Relaxed point defects in CaCdO2 (R-3m)

Each is one defect in a periodic cell, named by the atoms that it adds and removes. Nearby atoms may have rearranged, and its site needn't be the most stable one. Unless it was free, the lattice is the bulk crystal's, which may come from another functional.

One O vacancy (Ca16Cd16O31, charge +2), loosely relaxed in r2SCAN:
63
Lattice="6.763 -3.9046 -5.3821 0 7.8092 -5.3821 6.763 3.9046 5.3821" pbc="T T T"
O 6.764 1.997 -9.37
O 5.11 4.863 -9.372
O 8.422 4.864 -9.372
O 6.764 -1.945 -6.709
O 5.1 1.033 -6.728
O 8.427 1.032 -6.726
O 3.442 3.905 -6.728
O 10.085 3.906 -6.727
O 1.697 6.834 -6.708
O 5.106 6.786 -6.728
O 8.422 6.785 -6.726
O 11.832 6.834 -6.708
Ca 3.382 1.955 -5.384
Ca 6.764 1.845 -5.3
Ca 4.978 4.939 -5.301
Ca 8.549 4.937 -5.3
O 6.765 -0.003 -4.064
O 5.104 2.95 -4.104
O 8.426 2.947 -4.104
O 6.764 5.827 -4.103
O 3.378 5.863 -4.065
O 10.15 5.862 -4.066
O 3.401 0.006 -4.048
O 10.129 0.006 -4.048
O 1.703 2.946 -4.048
O 11.828 2.946 -4.048
O 5.068 8.774 -4.048
O 8.462 8.774 -4.048
Cd 6.766 -1.848 -2.748
Cd 5.053 0.996 -2.684
Cd 8.477 0.996 -2.684
Cd 3.386 3.881 -2.684
Cd 6.766 3.909 -2.692
Cd 10.144 3.881 -2.685
Cd 1.781 6.785 -2.747
Cd 5.099 6.848 -2.685
Cd 8.43 6.848 -2.685
Cd 11.747 6.785 -2.749
O 6.764 1.944 -1.359
O 5.063 4.891 -1.361
O 8.466 4.891 -1.36
O 3.381 1.954 -1.333
O 10.149 1.954 -1.333
O 6.765 7.816 -1.333
Ca 3.383 0.018 -0.016
Ca 6.764 0.004 -0.002
Ca 10.145 0.017 -0.016
Ca 1.705 2.924 -0.017
Ca 5.077 2.936 0.001
Ca 8.452 2.934 0
Ca 11.825 2.925 -0.016
Ca 3.384 5.859 -0.002
Ca 6.765 5.856 0.001
Ca 5.087 8.781 -0.016
Ca 8.442 8.781 -0.016
O 6.766 3.909 1.322
Cd 3.394 1.962 2.687
Cd 6.765 1.97 2.679
Cd 10.137 1.962 2.686
Cd 5.086 4.878 2.677
Cd 8.445 4.878 2.678
Cd 6.766 7.801 2.687
Ca 6.765 3.908 5.372

One O vacancy (Ca16Cd16O31, charge +1, atomic moments summing to 0.5 μB), loosely relaxed in r2SCAN:
63
Lattice="6.763 -3.9046 -5.3821 0 7.8092 -5.3821 6.763 3.9046 5.3821" pbc="T T T"
O 6.764 -1.947 -6.721
O 5.094 1.002 -6.716
O 8.435 1.001 -6.715
O 3.412 3.914 -6.717
O 10.116 3.914 -6.717
O 1.694 6.835 -6.721
O 5.082 6.808 -6.715
O 8.446 6.807 -6.715
O 11.835 6.835 -6.721
Ca 3.385 1.957 -5.389
Ca 6.764 1.874 -5.324
Ca 5.003 4.925 -5.323
Ca 8.524 4.923 -5.323
O 3.393 0.007 -4.054
O 1.7 2.939 -4.054
O 5.093 2.943 -4.085
O 8.436 2.943 -4.085
O 6.765 5.838 -4.084
O 5.079 -2.928 -4.045
O 6.765 -0.012 -4.043
O 0.001 5.866 -4.045
O 3.369 5.868 -4.045
O 10.16 5.867 -4.046
Cd 6.765 -1.937 -2.705
Cd 5.06 0.981 -2.685
Cd 8.47 0.981 -2.685
Cd 3.376 3.896 -2.685
Cd 6.765 3.908 -2.694
Cd 10.154 3.896 -2.685
Cd 1.702 6.832 -2.704
Cd 5.082 6.849 -2.685
Cd 8.448 6.849 -2.685
Cd 11.826 6.832 -2.705
O 6.764 1.947 -1.351
O 5.066 4.888 -1.352
O 8.462 4.888 -1.352
O 3.382 1.955 -1.339
O 10.147 1.956 -1.339
O 6.764 7.812 -1.34
Ca 3.377 0.013 -0.01
Ca 6.765 -0.001 -0.006
Ca 10.151 0.013 -0.011
Ca 1.699 2.922 -0.01
Ca 5.075 2.933 -0.004
Ca 8.455 2.932 -0.004
Ca 11.831 2.922 -0.01
Ca 3.38 5.862 -0.006
Ca 6.765 5.858 -0.004
Ca 5.085 8.789 -0.009
Ca 8.443 8.789 -0.009
O 1.689 0.978 1.337
O 5.073 0.97 1.328
O 8.458 0.97 1.328
O 3.375 3.912 1.329
O 6.765 3.908 1.317
O 5.067 6.843 1.329
Cd 3.388 1.959 2.682
Cd 6.765 1.964 2.677
Cd 10.142 1.959 2.682
Cd 5.082 4.881 2.677
Cd 8.448 4.881 2.677
Cd 6.765 7.809 2.682
Ca 6.765 3.908 5.37

One interstitial O atom (Ca16Cd16O33, charge -1, atomic moments summing to 0.9 μB), loosely relaxed in r2SCAN:
65
Lattice="6.763 -3.9046 -5.3821 0 7.8092 -5.3821 6.763 3.9046 5.3821" pbc="T T T"
O 8.076 4.798 -9.41
Cd 5.09 2.933 -8.076
Cd 8.445 2.969 -8.1
Cd 10.15 5.951 -7.758
O 5.094 6.804 -6.756
O 5.073 0.98 -6.717
O 3.381 3.906 -6.717
O 6.755 3.892 -6.686
O 10.144 3.915 -6.696
O 8.451 6.847 -6.682
O 11.839 6.848 -6.68
Ca 3.383 7.682 -5.519
Ca 5.088 -0.975 -5.383
Ca 6.781 1.944 -5.391
Ca 5.084 4.864 -5.379
Ca 8.439 4.873 -5.357
Ca 11.85 4.874 -5.356
O 6.771 0.016 -4.053
O 5.084 2.935 -4.097
O 8.439 2.971 -4.051
O 6.774 5.834 -4.054
O 3.382 5.861 -4.062
O 10.146 0.263 -4.026
O 10.144 5.859 -4.042
O 5.444 8.705 -4.029
Cd 6.707 -1.946 -2.683
Cd 5.082 0.999 -2.737
Cd 8.463 1.026 -2.709
Cd 11.826 1.028 -2.71
Cd 0.027 3.907 -2.683
Cd 3.382 3.923 -2.714
Cd 6.733 3.906 -2.681
Cd 10.143 3.905 -2.687
Cd 8.435 6.837 -2.694
Cd 5.082 6.877 -2.72
Cd 6.819 9.763 -2.686
O 3.382 1.96 -1.542
O 6.761 1.958 -1.353
O 1.695 4.891 -1.35
O 8.431 10.708 -1.374
O 10.143 1.976 -1.305
O 5.065 4.89 -1.35
O 8.451 4.884 -1.335
O 6.769 7.796 -1.301
Ca 6.817 -0.022 -0.058
Ca 10.145 0.023 0.028
Ca 8.435 2.93 -0.001
Ca 6.744 5.846 -0.009
Ca 3.381 5.897 -0.041
Ca 10.143 5.855 -0.005
Ca 8.443 8.769 0.003
Ca 1.754 2.882 0.054
Ca 4.999 2.875 0.063
O 3.356 1.592 1.046
O 8.505 0.968 1.319
O 11.788 0.968 1.319
O 6.755 3.92 1.33
O 10.145 3.893 1.301
O 8.442 6.84 1.287
O 5.087 6.877 1.331
O 6.754 9.741 1.327
Cd 8.444 4.903 2.645
Cd 10.145 1.938 2.65
O 6.761 5.864 4.027
Ca 6.709 3.882 5.319

One interstitial Ca atom (Ca17Cd16O32, charge +2), relaxed in r2SCAN:
65
Lattice="6.763 -3.9046 -5.3821 0 7.8092 -5.3821 6.763 3.9046 5.3821" pbc="T T T"
Cd 6.807 0.082 -8.066
Cd 8.404 2.846 -8.066
Cd 5.071 2.927 -8.071
Cd 3.478 5.854 -8.067
Cd 6.668 5.853 -8.067
Cd 9.641 5.567 -7.943
O 6.79 -1.922 -6.692
O 8.463 0.969 -6.704
O 6.776 3.912 -6.72
O 10.13 3.863 -6.691
O 1.731 6.843 -6.69
O 5.071 6.843 -6.705
O 8.411 6.842 -6.69
O 11.833 6.832 -6.531
Ca 3.378 1.95 -5.374
Ca 6.765 1.95 -5.374
Ca 5.072 4.882 -5.374
Ca 11.835 4.892 -5.379
Ca 10.156 7.802 -5.38
Ca 13.514 7.802 -5.38
Ca 5.072 -0.944 -5.314
Ca 1.719 4.862 -5.31
Ca 8.424 4.862 -5.312
O 5.072 2.927 -4.052
O 6.778 -0.015 -4.043
O 8.474 2.921 -4.042
O 3.376 5.874 -4.043
O 6.769 5.875 -4.042
O 10.141 5.854 -4.044
Cd 5.072 0.945 -2.749
Cd 8.462 0.969 -2.713
Cd 3.354 3.918 -2.749
Cd 6.789 3.918 -2.749
Cd 10.099 3.986 -2.684
Cd 8.503 6.748 -2.685
Cd 5.071 6.841 -2.714
Cd 11.833 1.549 -2.562
Cd 7.273 9.466 -2.558
O 3.35 1.933 -1.405
O 6.791 1.934 -1.405
O 5.071 4.915 -1.405
O 10.114 1.983 -1.31
O 8.442 4.874 -1.323
O 11.834 4.864 -1.337
O 6.773 7.767 -1.309
O 10.127 7.818 -1.339
Ca 5.07 2.928 -0.434
Ca 3.386 0 -0.014
Ca 6.757 0.001 -0.014
Ca 1.694 2.93 -0.014
Ca 8.45 2.93 -0.015
Ca 3.381 5.851 -0.013
Ca 6.763 5.852 -0.014
O 1.629 0.939 1.253
O 8.516 0.939 1.251
O 5.072 0.962 1.294
O 11.836 0.98 1.338
O 3.378 3.905 1.295
O 6.772 3.909 1.293
O 10.13 3.889 1.34
O 8.434 6.826 1.34
O 5.073 6.904 1.256
O 6.766 9.759 1.338
Ca 5.078 2.922 2.167
Cd 8.445 4.875 2.669

One interstitial Ca atom (Ca17Cd16O32, charge +1, atomic moments summing to 0.6 μB), relaxed in r2SCAN:
65
Lattice="6.763 -3.9046 -5.3821 0 7.8092 -5.3821 6.763 3.9046 5.3821" pbc="T T T"
Cd 6.806 0.079 -8.067
Cd 8.405 2.849 -8.067
Cd 5.072 2.927 -8.072
Cd 3.476 5.853 -8.067
Cd 6.669 5.853 -8.067
Cd 9.631 5.564 -7.947
O 6.794 -1.913 -6.68
O 5.071 0.962 -6.713
O 8.461 0.969 -6.701
O 3.37 3.908 -6.712
O 6.772 3.907 -6.711
O 10.123 3.853 -6.677
O 1.746 6.84 -6.676
O 5.072 6.84 -6.703
O 8.397 6.839 -6.677
O 11.834 6.837 -6.516
Ca 3.379 1.949 -5.373
Ca 6.765 1.949 -5.373
Ca 5.071 4.884 -5.373
Ca 11.835 4.895 -5.388
Ca 10.156 7.801 -5.388
Ca 13.514 7.801 -5.388
Ca 5.072 -0.943 -5.314
Ca 1.72 4.863 -5.31
Ca 8.423 4.863 -5.311
O 5.072 2.928 -4.057
O 6.778 -0.01 -4.046
O 8.47 2.919 -4.045
O 3.38 5.874 -4.045
O 6.764 5.874 -4.045
O 10.14 5.853 -4.047
Cd 5.072 0.944 -2.747
Cd 8.476 0.96 -2.711
Cd 3.355 3.919 -2.746
Cd 6.788 3.918 -2.746
Cd 10.1 3.984 -2.685
Cd 8.502 6.752 -2.685
Cd 5.071 6.861 -2.711
Cd 11.833 1.556 -2.569
Cd 7.282 9.463 -2.563
O 3.35 1.934 -1.408
O 6.791 1.934 -1.408
O 5.071 4.914 -1.408
O 10.11 1.992 -1.297
O 8.445 4.874 -1.32
O 6.782 7.757 -1.294
Ca 5.07 2.928 -0.42
Ca 3.385 0.004 -0.011
Ca 6.758 0.005 -0.011
Ca 1.699 2.929 -0.011
Ca 8.445 2.929 -0.012
Ca 3.384 5.849 -0.012
Ca 6.76 5.849 -0.012
O 1.614 0.934 1.242
O 8.531 0.933 1.24
O 5.072 6.918 1.244
O 5.071 0.969 1.26
O 11.836 0.981 1.336
O 3.389 3.905 1.272
O 6.759 3.909 1.269
O 10.13 3.894 1.336
O 8.438 6.825 1.337
O 6.767 9.758 1.336
Ca 5.078 2.911 2.19
Cd 8.43 4.865 2.671

One interstitial Cd atom (Ca16Cd17O32, charge +2), loosely relaxed in r2SCAN:
65
Lattice="6.763 -3.9046 -5.3821 0 7.8092 -5.3821 6.763 3.9046 5.3821" pbc="T T T"
Ca 6.769 3.909 -10.751
Cd 6.806 0.075 -8.067
Cd 8.407 2.846 -8.068
Cd 5.071 2.927 -8.068
Cd 6.667 5.858 -8.07
Cd 9.666 5.587 -7.962
O 6.789 -1.926 -6.704
O 8.467 0.967 -6.702
O 6.78 3.915 -6.723
O 10.135 3.866 -6.701
O 1.728 6.848 -6.699
O 5.071 6.848 -6.705
O 8.413 6.847 -6.7
O 11.833 6.838 -6.454
Ca 6.764 1.95 -5.381
Ca 5.072 4.883 -5.381
Ca 11.834 4.875 -5.368
Ca 10.137 7.813 -5.369
Ca 5.071 -0.954 -5.328
Ca 1.711 4.868 -5.318
Ca 8.432 4.868 -5.321
O 6.78 -0.016 -4.052
O 5.071 2.929 -4.063
O 8.474 2.921 -4.051
O 3.376 5.876 -4.05
O 6.768 5.876 -4.049
O 10.141 5.854 -4.042
Cd 5.072 0.953 -2.751
Cd 3.48 -1.951 -2.688
Cd 8.46 0.973 -2.721
Cd 3.36 3.915 -2.749
Cd 6.782 3.914 -2.75
Cd 10.1 3.98 -2.686
Cd 8.5 6.747 -2.687
Cd 5.07 6.839 -2.722
Cd 11.831 1.5 -2.588
Cd 7.251 9.483 -2.577
O 3.352 1.936 -1.411
O 6.789 1.936 -1.411
O 5.071 4.914 -1.41
O 10.114 1.98 -1.321
O 8.438 4.872 -1.321
O 11.834 4.863 -1.339
O 6.769 7.769 -1.317
O 10.123 7.821 -1.342
Ca 5.07 2.93 -0.379
Ca 3.379 0.006 -0.023
Ca 6.763 0.006 -0.023
Ca 1.698 2.924 -0.021
Ca 8.445 2.925 -0.022
Ca 3.388 5.852 -0.021
Ca 6.756 5.852 -0.02
Ca 10.142 5.855 0.001
O 1.634 0.943 1.256
O 8.51 0.942 1.251
O 5.071 0.974 1.266
O 11.836 0.978 1.339
O 3.403 3.895 1.284
O 6.747 3.899 1.278
O 10.128 3.889 1.331
O 8.434 6.826 1.331
O 5.073 6.899 1.261
O 6.766 9.759 1.341
Cd 5.082 2.893 2.26
Cd 8.446 4.878 2.661

One interstitial Cd atom (Ca16Cd17O32, charge +1, atomic moments summing to 0.7 μB), loosely relaxed in r2SCAN:
65
Lattice="6.763 -3.9046 -5.3821 0 7.8092 -5.3821 6.763 3.9046 5.3821" pbc="T T T"
Cd 6.804 0.067 -8.067
Cd 8.413 2.854 -8.067
Cd 3.467 5.859 -8.068
Cd 6.678 5.858 -8.068
Cd 9.686 5.597 -7.964
O 6.792 -1.911 -6.69
O 5.071 0.964 -6.717
O 8.463 0.968 -6.705
O 3.371 3.909 -6.719
O 6.77 3.908 -6.719
O 10.12 3.854 -6.687
O 1.747 6.837 -6.685
O 5.071 6.842 -6.706
O 8.396 6.837 -6.685
O 11.833 6.833 -6.4
Ca 6.765 1.95 -5.38
Ca 5.072 4.882 -5.38
Ca 5.072 -0.951 -5.33
Ca 1.714 4.865 -5.326
Ca 8.43 4.865 -5.328
O 6.773 -0.01 -4.052
O 5.072 2.928 -4.065
O 8.466 2.923 -4.051
O 3.378 5.868 -4.052
O 6.766 5.869 -4.052
O 5.073 -2.919 -4.038
O 0.009 5.85 -4.037
O 10.135 5.85 -4.038
Cd 5.072 0.952 -2.746
Cd 8.479 0.959 -2.721
Cd 3.361 3.915 -2.746
Cd 6.782 3.915 -2.746
Cd 10.102 3.973 -2.686
Cd 8.493 6.757 -2.685
Cd 11.835 6.831 -2.696
Cd 5.071 6.865 -2.723
Cd 11.833 1.487 -2.589
Cd 7.226 9.496 -2.579
O 3.346 1.932 -1.416
O 6.796 1.931 -1.416
O 5.071 4.921 -1.417
O 10.112 1.994 -1.307
O 8.443 4.873 -1.324
O 6.784 7.757 -1.303
Ca 5.071 2.93 -0.388
Ca 0.011 0.005 0.006
Ca 3.378 0.005 -0.018
Ca 6.763 0.005 -0.018
Ca 10.133 0.004 0.007
Ca 1.693 2.921 -0.02
Ca 8.45 2.922 -0.02
Ca 3.387 5.855 -0.019
Ca 6.757 5.854 -0.019
Ca 10.141 5.855 0.002
Ca 5.071 8.772 0.007
O 5.07 0.964 1.232
O 3.378 3.906 1.239
O 6.77 3.91 1.235
O 1.625 0.938 1.263
O 8.52 0.938 1.26
O 10.135 3.895 1.33
O 8.441 6.828 1.331
O 5.072 6.907 1.264
Cd 5.079 2.918 2.257
Cd 8.426 4.863 2.661

O in place of one Ca atom (Ca15Cd16O33, charge +2), loosely relaxed in r2SCAN:
64
Lattice="6.763 -3.9046 -5.3821 0 7.8092 -5.3821 6.763 3.9046 5.3821" pbc="T T T"
O 6.772 1.77 -9.256
O 8.611 4.977 -9.258
Cd 5.082 2.852 -8.017
Cd 6.837 5.891 -8.02
O 3.415 3.922 -6.76
O 6.753 3.917 -6.762
O 5.083 6.799 -6.762
O 5.088 0.954 -6.702
O 8.437 0.96 -6.714
O 10.157 3.933 -6.714
O 8.488 6.839 -6.699
Ca 6.771 1.949 -5.353
Ca 3.38 1.958 -5.366
Ca 1.672 4.944 -5.387
Ca 5.069 4.885 -5.371
Ca 8.466 4.881 -5.356
Ca 3.321 7.807 -5.383
O 12.16 8.583 -4.3
O 8.465 2.927 -4.059
O 6.777 5.864 -4.053
O 6.765 -0.062 -4.04
O 1.695 2.919 -4.036
O 5.081 2.922 -4.05
O 3.372 5.87 -4.042
O 10.201 5.894 -4.041
Cd 5.066 0.97 -2.689
Cd 8.457 0.996 -2.694
Cd 0.04 3.899 -2.709
Cd 3.389 3.901 -2.691
Cd 6.757 3.917 -2.684
Cd 10.128 3.902 -2.696
Cd 5.085 6.836 -2.69
Cd 1.674 6.854 -2.73
Cd 8.46 6.851 -2.689
Cd 3.415 9.746 -2.702
Cd 3.322 -1.909 -2.647
O 11.674 -1.038 -1.478
O 1.73 -0.994 -1.378
O 3.366 1.94 -1.334
O 6.771 1.942 -1.343
O 10.18 1.938 -1.337
O 5.063 4.89 -1.328
O 8.47 4.888 -1.34
O 6.769 7.84 -1.333
Ca 6.762 0.011 0.014
Ca 10.127 -0.013 -0.039
O 12.909 0.342 0.012
Ca 1.68 2.875 0.009
Ca 5.08 2.927 -0.019
Ca 8.461 2.929 -0.01
Ca 11.849 2.95 -0.044
Ca 3.388 5.859 -0.005
Ca 6.771 5.859 -0.018
Ca 5.116 8.83 0.008
O 5.077 0.985 1.346
O 8.521 0.977 1.32
O 3.374 3.891 1.343
O 6.763 3.909 1.345
O 10.187 3.852 1.317
O 5.087 6.861 1.346
Cd 6.81 1.991 2.721
Cd 8.445 4.828 2.727
Cd 5.086 4.88 2.679
O 6.749 6.05 3.886

O in place of one Ca atom (Ca15Cd16O33, charge -2), loosely relaxed in r2SCAN:
64
Lattice="6.763 -3.9046 -5.3821 0 7.8092 -5.3821 6.763 3.9046 5.3821" pbc="T T T"
O 5.047 4.944 -9.023
Cd 5.15 2.853 -8.066
Cd 6.891 5.842 -8.056
O 5.071 0.968 -6.683
O 3.399 3.89 -6.706
O 6.8 3.885 -6.674
O 5.094 6.833 -6.702
O 8.457 6.843 -6.684
Ca 5.154 -1.061 -5.411
Ca 3.4 1.941 -5.384
Ca 6.796 1.923 -5.386
Ca 1.674 4.945 -5.388
Ca 5.085 4.878 -5.401
Ca 8.495 4.867 -5.382
O 6.792 -0.027 -4.057
O 5.099 2.916 -4.051
O 3.403 5.853 -4.065
O 10.187 5.864 -4.058
O 8.471 2.926 -4.05
O 0.027 5.739 -3.954
O 6.791 5.849 -4.05
O 1.807 8.829 -3.965
Cd 1.666 6.856 -2.756
Cd 5.082 0.933 -2.704
Cd 8.503 0.955 -2.714
Cd 0.038 3.916 -2.739
Cd 3.375 3.896 -2.705
Cd 6.784 3.898 -2.703
Cd 10.201 3.887 -2.709
Cd 5.082 6.855 -2.701
Cd 8.497 6.852 -2.7
O 6.78 1.943 -1.36
O 10.149 1.957 -1.356
O 5.102 4.87 -1.363
O 8.473 4.878 -1.358
O 3.399 1.938 -1.346
O 1.742 4.89 -1.321
O 3.403 7.775 -1.32
O 6.79 7.812 -1.343
Ca 3.325 -0.008 -0.01
Ca 6.777 -0.001 -0.001
Ca 10.221 -0.027 -0.047
Ca 1.66 2.844 -0.03
Ca 5.077 2.919 -0.007
Ca 8.479 2.919 -0.021
Ca 3.409 5.85 -0.017
Ca 6.778 5.868 -0.004
Ca 5.137 8.878 -0.03
O 12.321 0.647 0.371
O 5.115 0.943 1.274
O 8.478 0.968 1.302
O 3.389 3.925 1.28
O 6.785 3.899 1.278
O 10.168 3.892 1.302
O 5.065 6.829 1.281
O 8.511 6.823 1.272
Cd 3.394 1.918 2.631
Cd 6.77 2.001 2.717
Cd 10.065 1.997 2.732
Cd 8.423 4.859 2.715
Cd 5.148 4.842 2.753
O 4.956 2.814 3.83
O 6.815 6.015 3.842
O 8.502 2.905 3.979

O in place of one Ca atom (Ca15Cd16O33, charge -4), loosely relaxed in r2SCAN:
64
Lattice="6.763 -3.9046 -5.3821 0 7.8092 -5.3821 6.763 3.9046 5.3821" pbc="T T T"
O 6.683 3.88 -9.241
Cd 5.135 2.965 -8.155
Cd 8.331 2.983 -8.247
Cd 6.717 5.74 -8.23
O 5.048 1.013 -6.724
O 3.4 3.871 -6.726
O 6.776 3.911 -6.442
Ca 6.779 1.952 -5.399
Ca 5.08 4.891 -5.394
Ca 8.474 4.891 -5.416
O 6.768 -0.001 -4.073
O 3.384 5.863 -4.074
O 10.152 5.863 -4.072
O 5.075 2.931 -4.038
O 8.467 2.927 -4.042
O 6.769 5.868 -4.042
Cd 5.058 0.945 -2.732
Cd 8.477 0.936 -2.729
Cd 3.34 3.915 -2.728
Cd 6.772 3.909 -2.72
Cd 10.184 3.905 -2.741
Cd 5.046 6.876 -2.728
Cd 8.471 6.866 -2.737
Cd 0.016 3.803 -2.631
O 3.406 1.967 -1.381
O 6.77 1.967 -1.371
O 10.131 1.97 -1.405
O 5.089 4.879 -1.37
O 8.451 4.878 -1.37
O 6.77 7.79 -1.398
O 5.111 -0.959 -1.334
O 8.439 -0.95 -1.332
O 1.724 4.899 -1.328
O 3.394 7.785 -1.332
Ca 6.773 -0.009 -0.052
Ca 3.378 5.871 -0.054
Ca 3.343 0.015 -0.021
Ca 10.221 0.022 -0.02
Ca 1.68 2.873 -0.015
Ca 5.063 2.922 -0.012
Ca 8.489 2.915 -0.007
Ca 11.855 2.907 -0.047
Ca 6.77 5.891 -0.007
Ca 10.158 5.872 -0.045
Ca 5.128 8.844 -0.018
Ca 8.444 8.816 -0.043
O 5.165 0.965 1.268
O 8.36 0.964 1.28
O 2.139 1.221 1.331
O 11.333 1.322 1.295
O 6.772 3.908 1.267
O 3.417 3.988 1.268
O 10.111 4.017 1.276
O 5.018 6.762 1.276
O 8.527 6.756 1.276
O 6.81 9.181 1.303
Cd 3.454 1.997 2.738
Cd 6.763 1.998 2.705
Cd 5.115 4.861 2.703
Cd 8.422 4.866 2.711
Cd 10.052 2.017 2.753
O 5.019 2.9 3.937
O 8.503 2.909 3.965
O 6.768 5.916 3.959

O in place of one Ca atom (Ca15Cd16O33, charge -1, atomic moments summing to 0.9 μB), loosely relaxed in r2SCAN:
64
Lattice="6.763 -3.9046 -5.3821 0 7.8092 -5.3821 6.763 3.9046 5.3821" pbc="T T T"
O 5.123 4.854 -9.222
Cd 5.14 2.828 -8.04
Cd 6.887 5.855 -8.04
O 5.066 0.969 -6.678
O 3.423 3.902 -6.741
O 6.785 3.896 -6.689
O 5.102 6.807 -6.741
O 8.462 6.849 -6.678
Ca 6.794 1.932 -5.377
Ca 3.388 1.95 -5.376
Ca 1.668 4.945 -5.385
Ca 5.086 4.878 -5.384
Ca 8.49 4.87 -5.377
Ca 6.773 7.811 -5.377
O 6.775 -0.04 -4.055
O 3.395 5.857 -4.064
O 10.189 5.875 -4.056
O 5.091 2.918 -4.049
O 8.467 2.926 -4.047
O 6.787 5.855 -4.048
O 0.017 5.74 -3.948
O 1.803 8.837 -3.949
Cd 1.658 6.857 -2.753
Cd 5.08 0.947 -2.701
Cd 8.487 0.963 -2.711
Cd 0.053 3.914 -2.733
Cd 3.377 3.9 -2.696
Cd 6.776 3.904 -2.697
Cd 10.179 3.892 -2.712
Cd 5.08 6.848 -2.695
Cd 8.489 6.852 -2.7
Cd 3.404 9.719 -2.735
O 1.762 -1.011 -1.408
O 6.776 1.942 -1.352
O 5.094 4.873 -1.352
O 8.473 4.882 -1.353
O 3.391 1.933 -1.343
O 10.147 1.956 -1.348
O 1.727 4.88 -1.315
O 3.405 7.786 -1.315
O 6.789 7.819 -1.343
Ca 10.181 -0.026 -0.064
Ca 11.882 2.915 -0.064
Ca 3.321 -0.002 -0.003
Ca 1.672 2.855 -0.008
Ca 5.072 2.92 -0.007
Ca 8.469 2.926 -0.017
Ca 3.402 5.85 -0.014
Ca 6.777 5.869 -0.006
Ca 5.13 8.848 -0.008
O 12.426 0.637 0.225
O 5.115 0.956 1.298
O 8.501 0.97 1.301
O 3.393 3.919 1.31
O 6.78 3.9 1.299
O 10.18 3.877 1.302
O 5.071 6.823 1.31
O 8.499 6.815 1.298
Cd 6.788 2.003 2.729
Cd 10.101 1.984 2.712
Cd 8.426 4.843 2.729
Cd 5.128 4.854 2.728
O 4.959 2.832 3.88
O 6.794 6.009 3.882

O in place of one Ca atom (Ca15Cd16O33, charge -3, atomic moments summing to 0.9 μB), loosely relaxed in r2SCAN:
64
Lattice="6.763 -3.9046 -5.3821 0 7.8092 -5.3821 6.763 3.9046 5.3821" pbc="T T T"
Cd 6.69 5.668 -8.287
Cd 5.039 2.89 -7.972
O 5.062 1.025 -6.701
O 3.413 3.882 -6.7
O 6.786 3.92 -6.697
O 5.1 6.861 -6.68
Ca 3.385 1.962 -5.372
Ca 6.81 1.96 -5.389
Ca 1.738 4.902 -5.431
Ca 5.106 4.915 -5.392
Ca 8.495 4.91 -5.447
Ca 11.998 5.127 -5.327
Ca 10.4 7.829 -5.342
O 12.628 7.387 -4.457
O 6.794 0.018 -4.082
O 1.758 2.879 -4.082
O 5.105 2.94 -4.055
O 8.461 2.931 -4.065
O 10.095 5.82 -4.055
O 3.431 5.868 -4.073
O 6.776 5.861 -4.058
O 4.779 -2.465 -3.978
O 0.248 5.472 -3.939
Cd 1.616 6.84 -2.81
Cd 5.086 0.922 -2.713
Cd 8.496 0.919 -2.695
Cd 0.047 3.812 -2.662
Cd 3.376 3.921 -2.709
Cd 6.788 3.914 -2.711
Cd 10.158 3.893 -2.745
Cd 5.074 6.901 -2.694
Cd 8.461 6.858 -2.739
Cd 3.292 -1.86 -2.63
O 0.013 2.035 -1.416
O 6.782 1.968 -1.367
O 10.169 1.973 -1.371
O 5.103 4.891 -1.363
O 8.464 4.89 -1.358
O 6.792 7.831 -1.353
O 8.497 -0.937 -1.308
O 3.399 1.96 -1.344
O 1.747 4.893 -1.299
O 3.406 7.799 -1.34
Ca 11.874 2.978 -0.083
Ca 3.334 0.016 -0.003
Ca 6.806 -0.005 -0.049
Ca 1.684 2.883 -0.007
Ca 5.08 2.93 -0.013
Ca 8.493 2.921 -0.01
Ca 3.413 5.893 -0.03
Ca 6.776 5.898 -0.01
O 5.116 0.959 1.253
O 8.432 0.975 1.303
O 3.394 3.95 1.258
O 6.784 3.92 1.267
O 10.118 4.002 1.299
O 5.068 6.83 1.303
O 1.804 1.039 1.405
Cd 3.352 1.944 2.663
Cd 6.764 2.001 2.692
Cd 5.122 4.857 2.7
Cd 8.418 4.862 2.732
O 4.965 2.859 3.78
O 8.501 2.91 3.99

O in place of one Cd atom (Ca16Cd15O33, charge +2), loosely relaxed in r2SCAN:
64
Lattice="6.763 -3.9046 -5.3821 0 7.8092 -5.3821 6.763 3.9046 5.3821" pbc="T T T"
Cd 5.082 2.937 -8.069
Cd 8.452 2.92 -8.061
Cd 6.754 5.852 -8.06
Cd 10.102 5.833 -8.02
O 6.763 -1.948 -6.726
O 5.107 0.972 -6.73
O 3.391 3.93 -6.733
O 6.776 3.909 -6.706
O 1.696 6.83 -6.718
Ca 8.429 -0.977 -5.381
Ca 3.418 1.968 -5.428
Ca 3.371 7.785 -5.38
Ca 13.52 7.803 -5.376
Ca 6.78 1.985 -5.332
Ca 5.115 4.873 -5.325
Ca 8.418 4.858 -5.308
O 8.58 2.85 -4.132
O 4.989 2.876 -4.073
O 10.149 5.859 -4.053
O 6.764 6.003 -4.136
O 6.755 0.034 -3.997
O 3.412 5.826 -3.997
Cd 8.521 0.985 -2.767
Cd 5.119 6.888 -2.77
Cd 4.981 0.949 -2.747
Cd 11.841 0.999 -2.684
Cd 3.315 3.837 -2.746
Cd 10.088 3.902 -2.724
Cd 13.503 3.919 -2.701
Cd 8.427 6.793 -2.725
Cd 10.145 9.733 -2.702
Cd 6.787 9.758 -2.679
O 6.427 3.705 -2.154
O 6.584 2.431 -1.516
O 5.408 4.472 -1.511
O 5.077 -0.92 -1.352
O 8.435 -0.913 -1.361
O 10.105 1.969 -1.352
O 3.431 7.763 -1.36
O 6.758 7.77 -1.353
O 3.389 1.956 -1.331
O 1.746 4.855 -1.347
O 8.571 4.964 -1.285
Ca 6.768 0.004 -0.016
Ca 10.137 0.009 -0.003
Ca 11.84 2.934 -0.014
Ca 8.485 2.998 -0.01
Ca 3.392 5.86 -0.019
Ca 6.838 5.856 -0.005
Ca 5.078 8.778 0
Ca 8.463 8.782 -0.014
Ca 4.976 2.87 0.183
O 1.699 0.98 1.34
O 5.075 0.971 1.32
O 8.428 1.032 1.276
O 11.839 0.986 1.324
O 3.379 3.91 1.318
O 6.752 3.895 1.304
O 10.133 3.906 1.322
O 5.105 6.788 1.28
O 8.451 6.818 1.325
O 6.776 9.757 1.33
Cd 8.419 4.857 2.697
O 5.066 2.926 4.019
